Relaxed surfaces of ScZr23N32 (Pm)

Miller indices refer to the conventional cell with roughly a = 9.8 Å, b = 6.6 Å, c = 10.8 Å, beta = 90.0°. A slab's termination, or an adsorbate's site, needn't be the most stable one. Unless it was free, the lattice is the bulk crystal's, which may come from another functional.

A (201) slab (64 N, 2 Sc and 46 Zr atoms), relaxed in r2SCAN with the first 64 atoms held:
112
Lattice="6.563 0 0 0 23.7788 0 0 0 24.4607" pbc="T T F"
N 0 1.574 6.156
N 3.281 1.577 6.152
Zr 3.281 17.618 6.502
Sc 0 17.665 6.512
N 1.656 19.183 6.527
N 4.907 19.183 6.527
N 1.65 4.778 6.58
N 4.913 4.778 6.58
N 1.637 7.74 6.629
N 4.926 7.74 6.629
N 1.639 22.181 6.603
N 4.924 22.181 6.603
Zr 0 20.912 6.705
Zr 3.281 20.909 6.714
Zr 1.64 0.615 6.895
Zr 4.923 0.615 6.895
N 1.665 16.219 6.983
N 4.898 16.219 6.983
Zr 0 3.468 7.116
Zr 3.281 3.459 7.113
Zr 0 6.448 7.119
Zr 3.281 6.444 7.103
Zr 1.624 8.996 8.13
Zr 4.939 8.996 8.13
N 1.645 2.436 8.501
N 4.918 2.436 8.501
Zr 0 15.59 8.461
Zr 3.281 15.552 8.5
N 0 10.953 8.57
N 3.281 10.975 8.594
N 0 23.549 8.554
N 3.281 23.547 8.558
N 0 17.683 8.707
N 3.281 17.695 8.653
N 0 7.958 8.771
N 3.281 7.987 8.751
Zr 1.635 12.228 8.831
Zr 4.928 12.228 8.831
N 0 20.638 8.797
N 3.281 20.641 8.811
N 0 5.117 8.857
N 3.281 5.194 8.895
N 1.637 14.155 8.888
N 4.926 14.155 8.888
Zr 1.63 18.996 8.939
Zr 4.933 18.996 8.939
Zr 1.641 22.333 9.203
Zr 4.922 22.333 9.203
Zr 0 1.417 9.838
Zr 3.281 1.412 9.85
Zr 1.636 4.442 9.975
Zr 4.927 4.442 9.975
Zr 3.281 7.468 10.736
N 0 15.481 10.702
N 3.281 15.487 10.698
Sc 0 7.529 10.764
N 1.636 0.705 10.959
N 4.927 0.705 10.959
N 1.662 9.131 10.968
N 4.901 9.131 10.968
Zr 0 10.806 10.973
Zr 3.281 10.808 10.967
N 1.652 18.693 10.981
N 4.911 18.693 10.981
N 1.634 12.111 10.848
N 4.929 12.111 10.848
N 1.638 21.614 11.164
N 4.925 21.614 11.164
N 0 3.441 11.269
N 3.281 3.439 11.275
N 1.648 6.155 11.254
N 4.915 6.155 11.254
Zr 1.638 14.442 11.292
Zr 4.925 14.442 11.292
Zr 0 17.418 11.644
Zr 3.281 17.408 11.68
Zr 3.281 20.5 11.947
Zr 0 20.51 11.964
Zr 1.634 2.437 12.702
Zr 4.929 2.437 12.702
N 0 13.499 12.695
N 3.281 13.496 12.692
Zr 1.642 23.156 12.759
Zr 4.921 23.156 12.759
Zr 0 5.343 12.854
Zr 3.281 5.305 12.876
N 1.643 16.21 12.943
N 4.92 16.21 12.943
Zr 1.638 8.885 13.105
Zr 4.925 8.885 13.105
N 0 1.193 13.246
N 3.281 1.184 13.233
N 0 7.626 13.2
N 3.281 7.621 13.168
N 0 10.617 13.168
N 3.281 10.619 13.182
N 0 18.787 13.329
N 3.281 18.792 13.342
N 0 22.024 13.313
N 3.281 22.017 13.304
Zr 1.642 12.315 13.503
Zr 4.921 12.315 13.503
N 1.632 4.357 13.609
N 4.931 4.357 13.609
Zr 0 14.922 14.448
Zr 3.281 14.924 14.447
Zr 1.639 17.725 14.44
Zr 4.924 17.725 14.44
N 1.641 13.694 14.951
N 4.922 13.694 14.951
N 0 16.786 15.36
N 3.281 16.785 15.36

A (201) slab with O added as an adsorbate (64 N, 1 O, 2 Sc and 46 Zr atoms), relaxed in r2SCAN with the first 56 atoms held:
113
Lattice="6.563 0 0 0 23.7788 0 0 0 24.4607" pbc="T T F"
N 0 16.904 6.657
N 3.281 16.903 6.656
N 1.641 13.77 6.981
N 4.922 13.77 6.981
Zr 0 14.995 7.503
Zr 3.281 14.996 7.502
Zr 1.64 17.827 7.604
Zr 4.923 17.827 7.604
N 1.633 4.308 8.367
N 4.93 4.308 8.367
Zr 1.642 12.342 8.401
Zr 4.921 12.342 8.401
N 3.281 10.629 8.749
N 3.281 18.842 8.738
N 0 1.121 8.753
N 3.281 1.125 8.754
N 0 7.632 8.76
N 3.281 7.63 8.792
Zr 1.638 8.898 8.843
Zr 4.925 8.898 8.843
N 0 10.625 8.766
N 0 18.835 8.75
N 0 21.92 8.829
N 3.281 21.927 8.849
Zr 0 5.312 9.083
Zr 3.281 5.282 9.063
N 1.644 16.265 9.052
N 4.919 16.265 9.052
N 0 13.574 9.205
N 3.281 13.572 9.208
Zr 1.64 2.39 9.334
Zr 4.923 2.39 9.334
Zr 1.632 23.103 9.277
Zr 4.931 23.103 9.277
Zr 3.281 17.338 10.324
Zr 0 20.413 10.333
Zr 0 17.36 10.362
Zr 3.281 20.4 10.368
N 1.655 6.085 10.65
N 4.908 6.085 10.65
N 0 3.308 10.702
N 3.281 3.3 10.698
Zr 1.639 14.31 10.689
Zr 4.924 14.31 10.689
N 1.636 12.123 10.781
N 4.927 12.123 10.781
N 1.639 21.617 10.861
N 4.924 21.617 10.861
N 1.636 0.705 11.002
N 4.927 0.705 11.002
N 1.662 9.131 10.993
N 4.901 9.131 10.993
Zr 0 10.806 10.987
Zr 3.281 10.808 10.993
N 1.652 18.693 10.98
N 4.911 18.693 10.98
Sc 0 7.427 11.156
Zr 3.281 7.355 11.193
N 0 15.524 11.32
N 3.281 15.473 11.423
Zr 0 1.491 12.07
Zr 3.281 1.491 12.066
Zr 1.636 4.44 12.054
Zr 4.927 4.44 12.054
Zr 1.64 22.347 12.769
Zr 4.923 22.347 12.769
N 1.527 14.105 12.93
N 5.036 14.105 12.93
N 0 5.12 13.129
N 3.281 5.163 13.096
N 0 7.911 13.14
Zr 1.637 18.955 13.052
Zr 4.925 18.955 13.052
N 3.282 20.64 13.139
N 3.281 7.898 13.167
N 3.282 10.778 13.189
N 0 20.639 13.153
N 3.282 17.645 13.338
N 0 17.681 13.283
N 1.644 2.487 13.418
N 4.919 2.487 13.418
Zr 0 15.533 13.43
N 0 23.592 13.374
N 3.282 23.59 13.37
N 0 10.94 13.534
Zr 1.747 12.257 13.537
Zr 4.816 12.257 13.537
Zr 3.281 15.21 13.563
Zr 1.627 9.004 13.68
Zr 4.935 9.004 13.68
O 3.281 13.038 14.668
Zr 0 6.536 14.848
Zr 0 3.497 14.856
Zr 3.281 3.49 14.853
Zr 3.281 6.535 14.861
Zr 1.64 0.615 15.037
Zr 4.923 0.615 15.037
N 1.643 16.184 15.002
N 4.919 16.184 15.002
Zr 0 20.884 15.239
Zr 3.281 20.877 15.234
N 1.638 7.781 15.276
N 4.925 7.781 15.276
N 1.64 22.191 15.305
N 4.923 22.191 15.304
N 1.646 4.784 15.389
N 4.917 4.784 15.389
Zr 3.281 17.54 15.408
Sc 6.562 17.601 15.443
N 1.657 19.191 15.41
N 4.907 19.191 15.41
N 0 1.587 15.773
N 3.281 1.591 15.774

A (201) slab with O added as an adsorbate (64 N, 1 O, 2 Sc and 46 Zr atoms), relaxed in r2SCAN with the first 56 atoms held:
113
Lattice="6.563 0 0 0 23.7788 0 0 0 24.4607" pbc="T T F"
N 0 16.904 6.657
N 3.281 16.903 6.656
N 1.641 13.77 6.981
N 4.922 13.77 6.981
Zr 0 14.995 7.503
Zr 3.281 14.996 7.502
Zr 1.64 17.827 7.604
Zr 4.923 17.827 7.604
N 1.633 4.308 8.367
N 4.93 4.308 8.367
Zr 1.642 12.342 8.401
Zr 4.921 12.342 8.401
N 3.281 10.629 8.749
N 3.281 18.842 8.738
N 0 1.121 8.753
N 3.281 1.125 8.754
N 0 7.632 8.76
N 3.281 7.63 8.792
Zr 1.638 8.898 8.843
Zr 4.925 8.898 8.843
N 0 10.625 8.766
N 0 18.835 8.75
N 0 21.92 8.829
N 3.281 21.927 8.849
Zr 0 5.312 9.083
Zr 3.281 5.282 9.063
N 1.644 16.265 9.052
N 4.919 16.265 9.052
N 0 13.574 9.205
N 3.281 13.572 9.208
Zr 1.64 2.39 9.334
Zr 4.923 2.39 9.334
Zr 1.632 23.103 9.277
Zr 4.931 23.103 9.277
Zr 3.281 17.338 10.324
Zr 0 20.413 10.333
Zr 0 17.36 10.362
Zr 3.281 20.4 10.368
N 1.655 6.085 10.65
N 4.908 6.085 10.65
N 0 3.308 10.702
N 3.281 3.3 10.698
Zr 1.639 14.31 10.689
Zr 4.924 14.31 10.689
N 1.636 12.123 10.781
N 4.927 12.123 10.781
N 1.639 21.617 10.861
N 4.924 21.617 10.861
N 1.636 0.705 11.002
N 4.927 0.705 11.002
N 1.662 9.131 10.993
N 4.901 9.131 10.993
Zr 0 10.806 10.987
Zr 3.281 10.808 10.993
N 1.652 18.693 10.98
N 4.911 18.693 10.98
Sc 0 7.428 11.159
Zr 3.281 7.352 11.191
N 3.281 15.519 11.326
N 0 15.48 11.404
Zr 0 1.49 12.07
Zr 3.281 1.491 12.067
Zr 1.637 4.441 12.053
Zr 4.926 4.441 12.053
Zr 1.642 22.345 12.768
Zr 4.921 22.345 12.768
N 1.714 14.113 12.952
N 4.849 14.113 12.952
N 0 5.095 13.134
N 3.281 5.191 13.085
N 0 7.874 13.145
Zr 1.619 18.943 13.056
Zr 4.944 18.943 13.056
N 3.281 20.638 13.137
N 3.281 7.934 13.161
N 0 10.765 13.182
N 0 20.624 13.152
N 0 17.618 13.297
N 3.281 17.674 13.332
N 1.647 2.485 13.417
N 4.916 2.485 13.417
Zr 3.281 15.483 13.408
N 0 23.588 13.372
N 3.281 23.587 13.369
N 3.281 10.962 13.542
Zr 1.522 12.258 13.585
Zr 5.041 12.258 13.585
Zr 0 15.336 13.552
Zr 1.624 9.005 13.674
Zr 4.939 9.005 13.674
Zr 0 6.54 14.846
O 0 12.913 14.77
Zr 0 3.499 14.853
Zr 3.281 3.49 14.856
Zr 3.281 6.539 14.864
Zr 1.64 0.616 15.035
Zr 4.923 0.616 15.035
N 1.675 16.198 15.016
N 4.888 16.198 15.016
Zr 0 20.882 15.241
Zr 3.281 20.882 15.227
N 1.638 7.784 15.275
N 4.925 7.784 15.275
N 1.638 22.191 15.302
N 4.925 22.191 15.302
N 1.65 4.785 15.387
N 4.913 4.785 15.387
Sc 0 17.591 15.428
N 1.654 19.193 15.413
N 4.909 19.193 15.413
Zr 3.281 17.559 15.458
N 0 1.588 15.769
N 3.281 1.593 15.774

A (201) slab (64 N, 2 Sc and 46 Zr atoms), relaxed in r2SCAN with the first 56 atoms held:
112
Lattice="6.563 0 0 0 23.7788 0 0 0 24.4607" pbc="T T F"
N 0 16.904 6.657
N 3.281 16.903 6.656
N 1.641 13.77 6.981
N 4.922 13.77 6.981
Zr 0 14.995 7.503
Zr 3.281 14.996 7.502
Zr 1.64 17.827 7.604
Zr 4.923 17.827 7.604
N 1.633 4.308 8.367
N 4.93 4.308 8.367
Zr 1.642 12.342 8.401
Zr 4.921 12.342 8.401
N 3.281 10.629 8.749
N 3.281 18.842 8.738
N 0 1.121 8.753
N 3.281 1.125 8.754
N 0 7.632 8.76
N 3.281 7.63 8.792
Zr 1.638 8.898 8.843
Zr 4.925 8.898 8.843
N 0 10.625 8.766
N 0 18.835 8.75
N 0 21.92 8.829
N 3.281 21.927 8.849
Zr 0 5.312 9.083
Zr 3.281 5.282 9.063
N 1.644 16.265 9.052
N 4.919 16.265 9.052
N 0 13.574 9.205
N 3.281 13.572 9.208
Zr 1.64 2.39 9.334
Zr 4.923 2.39 9.334
Zr 1.632 23.103 9.277
Zr 4.931 23.103 9.277
Zr 3.281 17.338 10.324
Zr 0 20.413 10.333
Zr 0 17.36 10.362
Zr 3.281 20.4 10.368
N 1.655 6.085 10.65
N 4.908 6.085 10.65
N 0 3.308 10.702
N 3.281 3.3 10.698
Zr 1.639 14.31 10.689
Zr 4.924 14.31 10.689
N 1.636 12.123 10.781
N 4.927 12.123 10.781
N 1.639 21.617 10.861
N 4.924 21.617 10.861
N 1.636 0.705 11.002
N 4.927 0.705 11.002
N 1.662 9.131 10.993
N 4.901 9.131 10.993
Zr 0 10.806 10.987
Zr 3.281 10.808 10.993
N 1.652 18.693 10.98
N 4.911 18.693 10.98
Sc 0 7.39 11.2
Zr 3.281 7.298 11.256
N 0 15.449 11.412
N 3.281 15.454 11.407
Zr 0 1.511 12.049
Zr 3.281 1.515 12.047
Zr 1.635 4.451 12.068
Zr 4.928 4.451 12.068
Zr 1.641 22.405 12.731
Zr 4.922 22.406 12.731
N 3.281 5.32 13.01
Zr 1.629 19.026 13.033
Zr 4.933 19.026 13.033
N 0 5.206 13.081
Zr 1.637 12.238 13.14
Zr 4.927 12.238 13.139
N 3.282 20.688 13.137
N 0 7.963 13.174
N 3.281 8.002 13.203
N 1.637 14.153 13.195
N 4.926 14.153 13.195
N 0 20.685 13.151
N 0 17.721 13.296
N 3.282 17.731 13.346
N 1.648 2.527 13.414
N 4.915 2.527 13.414
N 0 10.955 13.371
N 3.282 10.977 13.354
N 0 23.627 13.38
N 3.282 23.625 13.377
Zr 0 15.602 13.589
Zr 3.281 15.558 13.551
Zr 1.623 9.024 13.769
Zr 4.939 9.024 13.77
Zr 0 3.529 14.85
Zr 3.281 3.517 14.861
Zr 0 6.524 14.851
Zr 3.281 6.526 14.866
Zr 1.64 0.663 15.028
Zr 4.923 0.663 15.028
N 1.665 16.28 15.045
N 4.898 16.28 15.045
Zr 0 20.977 15.232
Zr 3.281 20.972 15.223
N 1.635 7.799 15.32
N 4.928 7.799 15.32
N 1.639 22.254 15.33
N 4.924 22.254 15.33
N 1.652 4.825 15.362
N 4.91 4.825 15.362
N 1.657 19.26 15.435
N 4.907 19.26 15.435
Zr 3.281 17.686 15.487
Sc 6.562 17.736 15.479
N 0 1.633 15.77
N 3.281 1.635 15.779
